Relaxed crystal structures

VO (P63/mmc), relaxed in r2SCANh:
{"group": "P6_3/mmc", "cell": {"a": 2.939, "c": 5.241}, "sites": [["V", "2a", 0, 0, 0], ["O", "2c", "1/3", "2/3", 0.25]]}

CrVON (Pmm2), relaxed in r2SCAN:
{"group": "Pmm2", "cell": {"a": 3.05, "b": 4.19, "c": 2.907}, "sites": [["Cr", "1a", 0, 0, 0], ["V", "1d", 0.5, 0.5, 0.4259], ["O", "1b", 0, 0.5, 0.9407], ["N", "1c", 0.5, 0, 0.5105]]}
